Relaxed structures: Cmcm BaPd(111) on C2/m Hf2Te(001)

3 cells of BaPd(111) on 4 of Hf2Te(001), with [11-2] along [1-10]; the film is strained by +0.1% and −3.2% in the plane and +2.0% along its normal. The learned potential PET-MAD placed the film on the substrate, for up to three pairs of terminations. DFT then relaxed up to 6 Å on each side of the interface, with the rest of the substrate held and the rest of the film rigid, and the same atoms of each slab alone.

The interface (24 Ba, 64 Hf, 24 Pd and 32 Te atoms), relaxed in r2SCAN+rVV10:
144
Lattice="1.8674 7.5784 0 -14.9388 0 0 0 0 43.2" pbc="T T F"
Te -11.204 2.062 6.581
Te -7.469 2.062 6.581
Te -3.734 2.062 6.581
Te 0 2.062 6.581
Hf -13.074 4.18 6.977
Hf -9.339 4.18 6.977
Hf -5.604 4.18 6.977
Hf -1.869 4.18 6.977
Te -11.203 6.34 7.263
Te -7.468 6.34 7.263
Te -3.733 6.34 7.263
Te 0.002 6.34 7.263
Hf -13.071 1.331 8.795
Hf -9.337 1.331 8.795
Hf -5.602 1.331 8.795
Hf -1.867 1.331 8.795
Hf -11.205 3.804 9.239
Hf -7.47 3.804 9.239
Hf -3.736 3.804 9.239
Hf -0.001 3.804 9.239
Hf -13.071 6.261 9.594
Hf -9.336 6.261 9.594
Hf -5.602 6.261 9.594
Hf -1.867 6.261 9.594
Hf -11.204 1.228 11.152
Hf -7.469 1.228 11.152
Hf -3.735 1.228 11.152
Hf 0 1.228 11.152
Hf -13.072 3.679 11.553
Hf -9.337 3.679 11.553
Hf -5.602 3.679 11.553
Hf -1.867 3.679 11.553
Hf -11.204 6.121 11.959
Hf -7.469 6.121 11.959
Hf -3.735 6.121 11.959
Hf 0 6.121 11.959
Te -13.072 1.16 13.413
Te -9.337 1.16 13.413
Te -5.602 1.16 13.413
Te -1.867 1.16 13.413
Hf -11.204 3.266 14.126
Hf -7.469 3.266 14.126
Hf -3.735 3.266 14.126
Hf 0 3.266 14.126
Te -13.072 5.481 14.101
Te -9.337 5.481 14.101
Te -5.602 5.481 14.101
Te -1.867 5.481 14.101
Te -11.204 1.948 16.697
Te -7.469 1.948 16.697
Te -3.735 1.948 16.697
Te 0 1.948 16.697
Hf -13.072 4.164 16.672
Hf -9.337 4.164 16.672
Hf -5.602 4.164 16.672
Hf -1.867 4.164 16.672
Te -11.204 6.27 17.384
Te -7.469 6.27 17.384
Te -3.735 6.27 17.384
Te 0 6.27 17.384
Hf -13.072 1.309 18.838
Hf -9.337 1.309 18.838
Hf -5.602 1.309 18.838
Hf -1.867 1.309 18.838
Hf -11.204 3.751 19.244
Hf -7.469 3.751 19.244
Hf -3.735 3.751 19.244
Hf 0 3.751 19.244
Hf -13.072 6.202 19.646
Hf -9.337 6.202 19.646
Hf -5.602 6.202 19.646
Hf -1.867 6.202 19.646
Hf -11.189 1.207 21.189
Hf -7.475 1.209 21.194
Hf -3.759 1.219 21.244
Hf -0.003 1.218 21.199
Hf -13.061 3.637 21.605
Hf -9.334 3.629 21.634
Hf -5.635 3.619 21.649
Hf -1.876 3.637 21.628
Hf -11.2 6.12 21.893
Hf -7.467 6.093 21.955
Hf -3.739 6.081 21.987
Hf -0.024 6.102 21.989
Te -13.034 1.069 23.433
Te -9.331 1.124 23.457
Te -5.703 1.128 23.512
Te -1.835 1.137 23.501
Hf 0.189 3.233 24.045
Hf -11.239 3.278 23.981
Hf -3.784 3.131 24.137
Te -9.376 5.53 24.088
Te -13.006 5.561 24.058
Te -5.636 5.385 24.164
Te -1.896 5.31 24.265
Hf -7.666 3.269 24.37
Pd -13.183 3.208 26.167
Pd -4.005 1.457 26.326
Pd -7.691 5.684 26.36
Ba -10.962 0.937 26.582
Ba 0.221 6.913 26.589
Ba -7.011 0.339 26.842
Pd -8.341 3.083 27.011
Ba -10.939 5.3 27.226
Ba -5.19 4.122 27.326
Ba -1.497 3.245 27.384
Pd -14.027 1.037 27.556
Pd -2.666 6.3 27.607
Pd -6.796 2.689 29.43
Pd -12.193 0.213 29.49
Pd -0.899 5.487 29.586
Ba -7.846 5.748 29.703
Ba -4.158 0.874 29.768
Ba -13.436 3.26 29.766
Ba -9.643 2.229 30.436
Pd -7.189 0.167 30.53
Ba 1.606 7.365 30.46
Pd -1.553 2.837 30.632
Ba -3.934 4.933 30.614
Pd -10.857 5.229 30.566
Pd 0.354 2.145 32.661
Pd -8.983 4.671 32.661
Pd -3.381 7.197 32.661
Ba -12.111 0.117 32.89
Ba -6.508 2.643 32.89
Ba -0.906 5.169 32.89
Ba -2.703 1.648 33.475
Ba -12.04 4.174 33.475
Ba -6.437 6.7 33.475
Pd -9.57 2.126 33.828
Pd -3.968 4.652 33.828
Pd 1.634 7.178 33.828
Pd -7.582 1.458 35.728
Pd -1.98 3.984 35.728
Pd -11.317 6.511 35.728
Ba 0.448 1.907 35.997
Ba -8.889 4.434 35.997
Ba -3.287 6.96 35.997
Pd -2.623 1.289 36.492
Pd -11.96 3.815 36.492
Pd -6.358 6.341 36.492
Ba -10.616 0.872 36.752
Ba -5.014 3.398 36.752
Ba 0.588 5.924 36.752

The strained slab of Cmcm BaPd(111) alone (24 Ba and 24 Pd atoms), relaxed in r2SCAN+rVV10:
48
Lattice="1.8674 7.5784 0 -14.9388 0 0 0 0 24" pbc="T T F"
Ba -11.178 1.571 6.874
Ba -5.573 4.099 6.876
Ba 0.026 6.62 6.875
Pd -4.225 1.117 7.141
Pd -13.562 3.647 7.144
Pd -7.959 6.178 7.142
Ba -7.283 0.537 7.665
Ba -1.681 3.056 7.665
Ba -11.017 5.585 7.666
Pd -14.184 0.973 7.928
Pd -8.58 3.504 7.929
Pd -2.982 6.024 7.929
Pd -12.197 0.376 9.836
Pd -6.595 2.903 9.839
Pd -0.993 5.426 9.835
Ba -4.156 0.815 10.156
Ba -13.493 3.341 10.158
Ba -7.89 5.87 10.158
Ba -9.672 2.347 10.76
Ba -4.07 4.871 10.761
Ba 1.532 7.397 10.76
Pd -7.201 0.316 10.974
Pd -1.599 2.84 10.973
Pd -10.935 5.368 10.973
Pd 0.25 2.168 13.017
Pd -9.086 4.694 13.017
Pd -3.484 7.22 13.017
Ba -12.214 0.14 13.246
Ba -6.612 2.667 13.246
Ba -1.01 5.193 13.246
Ba -2.807 1.671 13.831
Ba -12.143 4.198 13.831
Ba -6.541 6.724 13.831
Pd -9.674 2.149 14.184
Pd -4.072 4.675 14.184
Pd 1.531 7.201 14.184
Pd -7.686 1.482 16.084
Pd -2.084 4.008 16.084
Pd -11.421 6.534 16.084
Ba 0.344 1.931 16.353
Ba -8.992 4.457 16.353
Ba -3.39 6.983 16.353
Pd -2.727 1.312 16.848
Pd -12.063 3.838 16.848
Pd -6.461 6.365 16.848
Ba -10.72 0.895 17.107
Ba -5.118 3.421 17.107
Ba 0.484 5.947 17.107
